Relaxed structures: MgTa3Fe8

One point defect at a time was put into MgTa3Fe8: Fe vacancy (site 2 of 4); Ta vacancy (next to 12 Fe and 4 Ta); Ta vacancy (next to 12 Fe, 3 Mg and 1 Ta). The perfect cell has 36 atoms. Its lattice was held, and the atoms relaxed.

MgTa3Fe8 (P3m1), spin-polarized, relaxed in r2SCAN:
{"group": "P3m1", "cell": {"a": 4.853, "c": 7.906}, "sites": [["Fe", "1b", "1/3", "2/3", 0.0606], ["Fe", "1b", "1/3", "2/3", 0.561], ["Fe", "3d", 0.1641, 0.3283, 0.3132], ["Fe", "3d", 0.5013, 0.0026, 0.8098], ["Mg", "1a", 0, 0, 0.9994], ["Ta", "1a", 0, 0, 0.6243], ["Ta", "1c", "2/3", "1/3", 0.1212], ["Ta", "1c", "2/3", "1/3", 0.5004]]}

A neutral Ta vacancy (next to 12 Fe and 4 Ta) in MgTa3Fe8 (P3m1), 36-atom cell, spin-polarized, relaxed in r2SCAN:
{"group": "P31m", "cell": {"a": 8.406, "c": 7.906}, "sites": [["Fe", "3c", 0, 0.4972, 0.3125], ["Fe", "3c", 0, 0.6639, 0.0613], ["Fe", "3c", 0, 0.6676, 0.5613], ["Fe", "3c", 0, 0.8342, 0.8123], ["Fe", "6d", 0.1655, 0.3336, 0.3145], ["Fe", "6d", 0.1659, 0.6619, 0.8091], ["Mg", "3c", 0, 0.3309, 0.9982], ["Ta", "1a", 0, 0, 0.1389], ["Ta", "2b", "1/3", "2/3", 0.1207], ["Ta", "2b", "1/3", "2/3", 0.5013], ["Ta", "3c", 0, 0.319, 0.6175]]}

A neutral Ta vacancy (next to 12 Fe and 4 Ta) in MgTa3Fe8 (P3m1), 36-atom cell, spin-polarized, relaxed in PBEsol:
{"group": "P31m", "cell": {"a": 8.116, "c": 7.765}, "sites": [["Fe", "3c", 0, 0.1632, 0.1864], ["Fe", "3c", 0, 0.3342, 0.9389], ["Fe", "3c", 0, 0.341, 0.4424], ["Fe", "3c", 0, 0.5033, 0.6897], ["Fe", "6d", 0.165, 0.8312, 0.6857], ["Fe", "6d", 0.1677, 0.5038, 0.1917], ["Mg", "3c", 0, 0.6696, 0.0028], ["Ta", "1a", 0, 0, 0.8533], ["Ta", "2b", "1/3", "2/3", 0.4987], ["Ta", "2b", "1/3", "2/3", 0.8775], ["Ta", "3c", 0, 0.6925, 0.3782]]}

A neutral Ta vacancy (next to 12 Fe, 3 Mg and 1 Ta) in MgTa3Fe8 (P3m1), 36-atom cell, spin-polarized, relaxed in r2SCAN:
{"group": "P31m", "cell": {"a": 8.406, "c": 7.906}, "sites": [["Fe", "3c", 0, 0.496, 0.3118], ["Fe", "3c", 0, 0.6635, 0.5606], ["Fe", "3c", 0, 0.664, 0.0617], ["Fe", "3c", 0, 0.8346, 0.7994], ["Fe", "6d", 0.1662, 0.3355, 0.3178], ["Fe", "6d", 0.1687, 0.6669, 0.8108], ["Mg", "3c", 0, 0.3191, 0.0043], ["Ta", "1a", 0, 0, 0.4793], ["Ta", "2b", "1/3", "2/3", 0.1213], ["Ta", "2b", "1/3", "2/3", 0.5031], ["Ta", "3c", 0, 0.3323, 0.6241]]}

A neutral Ta vacancy (next to 12 Fe, 3 Mg and 1 Ta) in MgTa3Fe8 (P3m1), 36-atom cell, spin-polarized, relaxed in PBEsol:
{"group": "P31m", "cell": {"a": 8.116, "c": 7.765}, "sites": [["Fe", "3c", 0, 0.1624, 0.2052], ["Fe", "3c", 0, 0.3382, 0.443], ["Fe", "3c", 0, 0.3515, 0.9378], ["Fe", "3c", 0, 0.5065, 0.6905], ["Fe", "6d", 0.1662, 0.8294, 0.6837], ["Fe", "6d", 0.1686, 0.5037, 0.1869], ["Mg", "3c", 0, 0.7034, 0.9887], ["Ta", "1a", 0, 0, 0.5337], ["Ta", "2b", "1/3", "2/3", 0.5045], ["Ta", "2b", "1/3", "2/3", 0.8823], ["Ta", "3c", 0, 0.6686, 0.363]]}
